Relaxed crystal structures

KMn4O8 (C2/m), relaxed in r2SCAN+U+rVV10:
{"group": "C2/m", "cell": {"a": 10.101, "b": 5.692, "c": 7.192, "beta": 116.41}, "sites": [["K", "2a", 0, 0, 0], ["Mn", "2c", 0, 0, 0.5], ["Mn", "2d", 0, 0.5, 0.5], ["Mn", "4f", 0.25, 0.25, 0.5], ["O", "4i", 0.2132, 0, 0.6516], ["O", "4i", 0.2663, 0, 0.3412], ["O", "8j", 0.0382, 0.2461, 0.3513]]}

KMnO2 (P21/m), relaxed in r2SCAN+U+rVV10:
{"group": "P2_1/m", "cell": {"a": 5.26, "b": 2.893, "c": 6.962, "beta": 87.92}, "sites": [["Mn", "2e", 0.2793, 0.25, 0.6146], ["K", "2e", 0.2425, 0.25, 0.125], ["O", "2e", 0.2563, 0.75, 0.798], ["O", "2e", 0.2815, 0.75, 0.4312]]}

RbMnO2 (P21/m), relaxed in r2SCAN+U+rVV10:
{"group": "P2_1/m", "cell": {"a": 7.615, "b": 2.947, "c": 6.309, "beta": 119.81}, "sites": [["Mn", "2e", 0.324, 0.25, 0.9858], ["Rb", "2e", 0.2082, 0.75, 0.4079], ["O", "2e", 0.146, 0.75, 0.8235], ["O", "2e", 0.4915, 0.75, 0.1917]]}

KNaMn2O4 (Pm), relaxed in r2SCAN+U+rVV10:
{"group": "Pm", "cell": {"a": 5.005, "b": 2.877, "c": 6.716, "beta": 90.39}, "sites": [["Mn", "1a", 0.272, 0, 0.618], ["Mn", "1b", 0.779, 0.5, 0.3862], ["K", "1a", 0.2729, 0, 0.1186], ["Na", "1b", 0.7683, 0.5, 0.8625], ["O", "1b", 0.2744, 0.5, 0.8062], ["O", "1a", 0.7727, 0, 0.1933], ["O", "1b", 0.2292, 0.5, 0.4313], ["O", "1a", 0.7405, 0, 0.5801]]}

KNaMn2O4 (Pmn21), relaxed in r2SCAN+U+rVV10:
{"group": "Pmn2_1", "cell": {"a": 2.874, "b": 13.276, "c": 4.955}, "sites": [["K", "2a", 0, 0.0637, 0.25], ["Na", "2a", 0, 0.5575, 0.2469], ["Mn", "2a", 0, 0.3239, 0.2497], ["Mn", "2a", 0, 0.7922, 0.2532], ["O", "2a", 0, 0.1112, 0.7498], ["O", "2a", 0, 0.773, 0.7254], ["O", "2a", 0, 0.3049, 0.7287], ["O", "2a", 0, 0.5799, 0.7482]]}

KNaMn2O4 (P21), relaxed in r2SCAN+U+rVV10:
{"group": "P2_1", "cell": {"a": 5.745, "b": 5.022, "c": 6.73, "beta": 89.73}, "sites": [["Mn", "2a", 0.8728, 0.25, 0.6161], ["Mn", "2a", 0.3734, 0.2502, 0.6168], ["K", "2a", 0.8748, 0.2496, 0.1172], ["Na", "2a", 0.3806, 0.2412, 0.14], ["O", "2a", 0.8755, 0.7494, 0.1963], ["O", "2a", 0.3816, 0.7441, 0.1897], ["O", "2a", 0.8721, 0.7022, 0.5736], ["O", "2a", 0.3776, 0.7033, 0.5719]]}

KNaMn2O4 (Pm), relaxed in r2SCAN+U:
{"group": "Pm", "cell": {"a": 5.089, "b": 2.881, "c": 6.724, "beta": 90.58}, "sites": [["Mn", "1a", 0.272, 0, 0.618], ["Mn", "1b", 0.779, 0.5, 0.3845], ["K", "1a", 0.2715, 0, 0.12], ["Na", "1b", 0.7648, 0.5, 0.8605], ["O", "1b", 0.2773, 0.5, 0.806], ["O", "1a", 0.7718, 0, 0.1914], ["O", "1b", 0.2165, 0.5, 0.4331], ["O", "1a", 0.7302, 0, 0.5768]]}

KNaMn2O4 (C2/m), relaxed in r2SCAN+U+rVV10:
{"group": "C2/m", "cell": {"a": 5.776, "b": 2.885, "c": 12.106, "beta": 112.22}, "sites": [["Na", "2b", 0, 0.5, 0], ["K", "2d", 0, 0.5, 0.5], ["Mn", "4i", 0.9829, 0, 0.2337], ["O", "4i", 0.2847, 0, 0.1371], ["O", "4i", 0.6829, 0, 0.3294]]}
